Relaxed structures: P63/mmc SrCuAs(10-12) on F-43m CdS(110)

1 cell of SrCuAs(10-12) on 2 of CdS(110), with [1-210] along [1-10]; the film is strained by +4.3% and −2.3% in the plane and −0.4% along its normal. The learned potential PET-MAD placed the film on the substrate, for up to three pairs of terminations. DFT then relaxed up to 6 Å on each side of the interface, with the rest of the substrate held and the rest of the film rigid, and the same atoms of each slab alone.

The interface (16 As, 22 Cd, 16 Cu, 22 S and 16 Sr atoms), relaxed in r2SCAN+rVV10:
92
Lattice="4.1451 0 0 0 11.7241 0 0 0 57.6" pbc="T T F"
S 2.08 1.59 7.281
S 2.08 7.452 7.281
Cd 0.007 0.443 7.93
Cd 0.007 6.305 7.93
Cd 2.078 2.964 9.378
Cd 2.078 8.827 9.378
S 0.005 4.418 9.547
S 0.005 10.28 9.547
S 2.076 1.511 11.518
S 2.076 7.373 11.518
Cd 0.003 0.048 11.612
Cd 0.003 5.91 11.612
Cd 2.072 2.931 13.623
S 0 4.396 13.623
Cd 2.072 8.793 13.623
S 0 10.258 13.623
Cd 0 0 15.695
S 2.072 1.466 15.695
Cd 0 5.862 15.695
S 2.072 7.327 15.695
Cd 2.072 2.931 17.768
S 0 4.396 17.768
Cd 2.072 8.793 17.768
S 0 10.258 17.768
Cd 0 0 19.84
S 2.072 1.466 19.84
Cd 0 5.862 19.84
S 2.072 7.327 19.84
Cd 2.072 2.931 21.913
S 0 4.396 21.913
Cd 2.072 8.793 21.913
S 0 10.258 21.913
S 2.075 1.363 23.887
Cd 0.003 5.998 23.884
S 2.076 7.414 24.042
Cd 0.003 11.612 24.066
Cd 2.08 3.069 25.729
S 0.008 4.521 25.944
S 0.005 10.136 26.156
Cd 2.078 8.669 26.28
S 2.081 1.689 27.755
Cd 0.009 0.224 27.956
Cd 0.01 5.367 28.275
S 2.082 7.179 28.472
Cu 2.083 5.372 30.117
Sr 0.01 8.197 30.508
As 0.011 11.361 30.485
Sr 2.083 2.03 30.565
As 0.011 4.656 31.014
Cu 2.083 10.501 31.213
Cu 0.011 2.96 32.901
As 2.084 8.79 32.939
Sr 2.084 5.554 33.387
Sr 0.011 11.351 33.467
Cu 0.011 7.997 33.837
As 2.083 2.238 33.862
Cu 2.083 0.556 35.696
As 0.012 6.418 35.7
Sr 0.011 3.064 36.167
Sr 2.083 8.926 36.163
Cu 2.082 5.567 36.632
As 0.009 11.426 36.633
As 2.085 3.915 38.471
Cu 0.01 9.777 38.467
Sr 2.083 0.561 38.937
Sr 0.01 6.423 38.934
Cu 0.01 3.064 39.402
As 2.082 8.924 39.404
As 0.012 1.413 41.241
Cu 2.083 7.274 41.237
Sr 2.083 3.921 41.704
Sr 0.011 9.783 41.707
Cu 2.082 0.561 42.172
As 0.009 6.421 42.174
Cu 0.01 4.772 44.007
As 2.085 10.634 44.011
Sr 0.01 1.418 44.474
Sr 2.083 7.28 44.477
As 2.082 3.918 44.944
Cu 0.01 9.783 44.943
Cu 2.082 2.323 46.771
As 0.011 8.127 46.805
Sr 0.009 4.814 47.189
Sr 2.082 10.669 47.217
As 0.01 1.52 47.71
Cu 2.084 7.326 47.747
Cu 0.014 11.525 49.524
As 2.087 5.686 49.62
Sr 2.08 2.171 49.949
Sr 0.015 8.392 50.096
Cu 0.014 5.017 50.212
As 2.087 10.711 50.35

The strained slab of P63/mmc SrCuAs(10-12) alone (16 As, 16 Cu and 16 Sr atoms), relaxed in r2SCAN+rVV10:
48
Lattice="4.1451 0 0 0 11.7241 0 0 0 33.6" pbc="T T F"
Cu 2.086 5.176 6.844
As 0.013 11.344 6.779
Sr 2.086 1.906 6.992
Sr 0.013 8.164 7.189
As 0.014 4.661 7.507
Cu 2.086 10.501 7.588
Cu 0.013 2.99 9.365
As 2.086 8.793 9.414
Sr 2.086 5.517 9.909
Sr 0.013 11.382 9.877
As 2.085 2.219 10.315
Cu 0.013 8 10.343
Cu 2.084 0.558 12.175
As 0.014 6.42 12.179
Sr 0.013 3.066 12.646
Sr 2.085 8.928 12.642
Cu 2.084 5.569 13.111
As 0.011 11.428 13.112
As 2.087 3.918 14.949
Cu 0.012 9.779 14.945
Sr 2.085 0.563 15.416
Sr 0.012 6.426 15.412
Cu 0.011 3.066 15.881
As 2.084 8.926 15.882
As 0.014 1.415 17.72
Cu 2.084 7.277 17.716
Sr 2.085 3.923 18.183
Sr 0.013 9.785 18.186
Cu 2.084 0.564 18.651
As 0.011 6.423 18.653
Cu 0.012 4.774 20.486
As 2.087 10.636 20.49
Sr 0.012 1.42 20.953
Sr 2.085 7.282 20.956
As 2.084 3.92 21.423
Cu 0.011 9.785 21.422
Cu 2.084 2.325 23.25
As 0.013 8.13 23.284
Sr 0.011 4.816 23.668
Sr 2.084 10.672 23.696
As 0.012 1.522 24.188
Cu 2.086 7.328 24.226
Cu 0.015 11.527 26.003
As 2.089 5.688 26.099
Sr 2.082 2.174 26.428
Sr 0.017 8.394 26.575
Cu 0.016 5.019 26.69
As 2.088 10.713 26.829
